Relaxed crystal structures

TiTaO4 (Cmmm), relaxed in r2SCAN:
{"group": "Cmmm", "cell": {"a": 6.589, "b": 6.741, "c": 3.033}, "sites": [["Ti", "2a", 0, 0, 0], ["Ta", "2c", 0.5, 0, 0.5], ["O", "4h", 0.1976, 0, 0.5], ["O", "4i", 0, 0.3042, 0]]}

TiNbO4 (I41md), relaxed in r2SCAN:
{"group": "I4_1md", "cell": {"a": 6.677, "c": 6.02}, "sites": [["Ti", "4a", 0, 0, 0], ["Nb", "4a", 0, 0, 0.4937], ["O", "8b", 0, 0.1975, 0.7522], ["O", "8b", 0, 0.1986, 0.2483]]}

TiNbO4 (P21212), relaxed in r2SCAN:
{"group": "P2_12_12", "cell": {"a": 5.07, "b": 4.665, "c": 5.602}, "sites": [["Ti", "2a", 0, 0, 0.9168], ["Nb", "2b", 0, 0.5, 0.4016], ["O", "4c", 0.1682, 0.2716, 0.1229], ["O", "4c", 0.3389, 0.7264, 0.3744]]}

TiTaO4 (P21/c), relaxed in r2SCAN:
{"group": "P2_1/c", "cell": {"a": 6.1, "b": 4.721, "c": 5.635, "beta": 123.11}, "sites": [["Ti", "2a", 0, 0, 0], ["Ta", "2b", 0.5, 0, 0], ["O", "4e", 0.1601, 0.3004, 0.2966], ["O", "4e", 0.6424, 0.2925, 0.3055]]}

TiTaO4 (Cmmm), relaxed in r2SCAN:
{"group": "Cmmm", "cell": {"a": 6.667, "b": 6.689, "c": 9.109}, "sites": [["Ta", "2a", 0, 0, 0], ["Ti", "4k", 0, 0, 0.351], ["Ti", "2c", 0.5, 0, 0.5], ["Ta", "4l", 0, 0.5, 0.1793], ["O", "4h", 0.207, 0, 0.5], ["O", "8o", 0.2002, 0, 0.1601], ["O", "4i", 0, 0.3022, 0], ["O", "8n", 0, 0.2954, 0.3243]]}

GaTaO4 (Cmmm), no spin, relaxed in r2SCAN:
{"group": "Cmmm", "cell": {"a": 6.512, "b": 6.587, "c": 9.188}, "sites": [["Ta", "2a", 0, 0, 0], ["Ga", "4k", 0, 0, 0.3496], ["Ga", "2c", 0.5, 0, 0.5], ["Ta", "4l", 0, 0.5, 0.1822], ["O", "4h", 0.2043, 0, 0.5], ["O", "8o", 0.1968, 0, 0.1621], ["O", "4i", 0, 0.3038, 0], ["O", "8n", 0, 0.2979, 0.326]]}

TiTaO4 (Pmn21), relaxed in r2SCAN:
{"group": "Pmn2_1", "cell": {"a": 3.037, "b": 9.469, "c": 4.701}, "sites": [["Ti", "2a", 0, 0.8876, 0], ["Ta", "2a", 0, 0.3643, -0.0089], ["O", "2a", 0, 0.0299, 0.3116], ["O", "2a", 0, 0.2222, 0.7064], ["O", "2a", 0, 0.5253, 0.3028], ["O", "2a", 0, 0.7219, 0.7072]]}

TiTaO4 (I-4m2), relaxed in PBEsol:
{"group": "I-4m2", "cell": {"a": 3.911, "c": 9.55}, "sites": [["Ti", "2a", 0, 0, 0], ["Ta", "2c", 0, 0.5, 0.25], ["O", "4e", 0, 0, 0.214], ["O", "4f", 0, 0.5, 0.0407]]}

TiVO4 (Cmmm), relaxed in PBEsol:
{"group": "Cmmm", "cell": {"a": 6.436, "b": 6.498, "c": 2.873}, "sites": [["Ti", "2a", 0, 0, 0], ["V", "2c", 0.5, 0, 0.5], ["O", "4h", 0.1997, 0, 0.5], ["O", "4i", 0, 0.3066, 0]]}

TiVO4 (Cmmm), relaxed in r2SCAN:
{"group": "Cmmm", "cell": {"a": 6.367, "b": 6.41, "c": 2.968}, "sites": [["Ti", "2a", 0, 0, 0], ["V", "2c", 0.5, 0, 0.5], ["O", "4h", 0.2008, 0, 0.5], ["O", "4i", 0, 0.3047, 0]]}

TiTaO4 (Cmm2), relaxed in r2SCAN:
{"group": "Cmm2", "cell": {"a": 6.665, "b": 6.706, "c": 9.084}, "sites": [["Ta", "2a", 0, 0, 0.008], ["Ti", "2a", 0, 0, 0.3423], ["Ti", "2a", 0, 0, 0.6587], ["Ti", "2b", 0, 0.5, 0.1698], ["Ta", "2b", 0, 0.5, 0.4886], ["Ta", "2b", 0, 0.5, 0.8323], ["O", "4d", 0.1995, 0, 0.1626], ["O", "4d", 0.2042, 0, 0.5068], ["O", "4d", 0.1986, 0, 0.8369], ["O", "4e", 0, 0.2981, 0.993], ["O", "4e", 0, 0.2962, 0.3373], ["O", "4e", 0, 0.306, 0.6682]]}

TiTaO4 (Cmm2), relaxed in PBEsol:
{"group": "Cmm2", "cell": {"a": 6.645, "b": 6.733, "c": 14.891}, "sites": [["Ta", "2a", 0, 0, 0.005], ["Ti", "2a", 0, 0, 0.2083], ["Ti", "2a", 0, 0, 0.3969], ["Ti", "2a", 0, 0, 0.594], ["Ti", "2a", 0, 0, 0.7928], ["Ti", "2b", 0, 0.5, 0.107], ["Ta", "2b", 0, 0.5, 0.2861], ["Ta", "2b", 0, 0.5, 0.4872], ["Ta", "2b", 0, 0.5, 0.694], ["Ta", "2b", 0, 0.5, 0.9011], ["O", "4d", 0.2039, 0, 0.0947], ["O", "4d", 0.2074, 0, 0.3044], ["O", "4d", 0.2028, 0, 0.5003], ["O", "4d", 0.199, 0, 0.6979], ["O", "4d", 0.198, 0, 0.8967], ["O", "4e", 0, 0.2959, 0.9932], ["O", "4e", 0, 0.2844, 0.1921], ["O", "4e", 0, 0.2932, 0.3973], ["O", "4e", 0, 0.303, 0.5967], ["O", "4e", 0, 0.3047, 0.7967]]}

TiTaO4 (Pmc21), relaxed in PBEsol:
{"group": "Pmc2_1", "cell": {"a": 3.011, "b": 4.936, "c": 9.76}, "sites": [["Ti", "2a", 0, 0.7052, 0.138], ["Ta", "2b", 0.5, 0.7997, 0.8669], ["O", "2a", 0, 0.4126, 0.2768], ["O", "2a", 0, 0.9677, 0.9746], ["O", "2b", 0.5, 0.089, 0.7321], ["O", "2b", 0.5, 0.5516, 0.0327]]}

TiTaO4 (P2/c), relaxed in r2SCAN:
{"group": "P2/c", "cell": {"a": 4.713, "b": 5.61, "c": 5.086, "beta": 89.74}, "sites": [["Ti", "2f", 0.5, 0.6558, 0.25], ["Ta", "2e", 0, 0.1726, 0.25], ["O", "4g", 0.2209, 0.1177, 0.9228], ["O", "4g", 0.2674, 0.3804, 0.4075]]}

TiTaO4 (Cmm2), relaxed in r2SCAN:
{"group": "Cmm2", "cell": {"a": 6.631, "b": 6.743, "c": 15.068}, "sites": [["Ta", "2a", 0, 0, 0.005], ["Ti", "2a", 0, 0, 0.2075], ["Ti", "2a", 0, 0, 0.396], ["Ti", "2a", 0, 0, 0.5951], ["Ti", "2a", 0, 0, 0.7946], ["Ti", "2b", 0, 0.5, 0.1065], ["Ta", "2b", 0, 0.5, 0.2862], ["Ta", "2b", 0, 0.5, 0.4894], ["Ta", "2b", 0, 0.5, 0.6951], ["Ta", "2b", 0, 0.5, 0.9011], ["O", "4d", 0.2012, 0, 0.0958], ["O", "4d", 0.2063, 0, 0.3017], ["O", "4d", 0.1991, 0, 0.4981], ["O", "4d", 0.1965, 0, 0.6968], ["O", "4d", 0.1973, 0, 0.8994], ["O", "4e", 0, 0.2959, 0.9932], ["O", "4e", 0, 0.2865, 0.1933], ["O", "4e", 0, 0.2977, 0.3978], ["O", "4e", 0, 0.3074, 0.5967], ["O", "4e", 0, 0.3085, 0.7977]]}
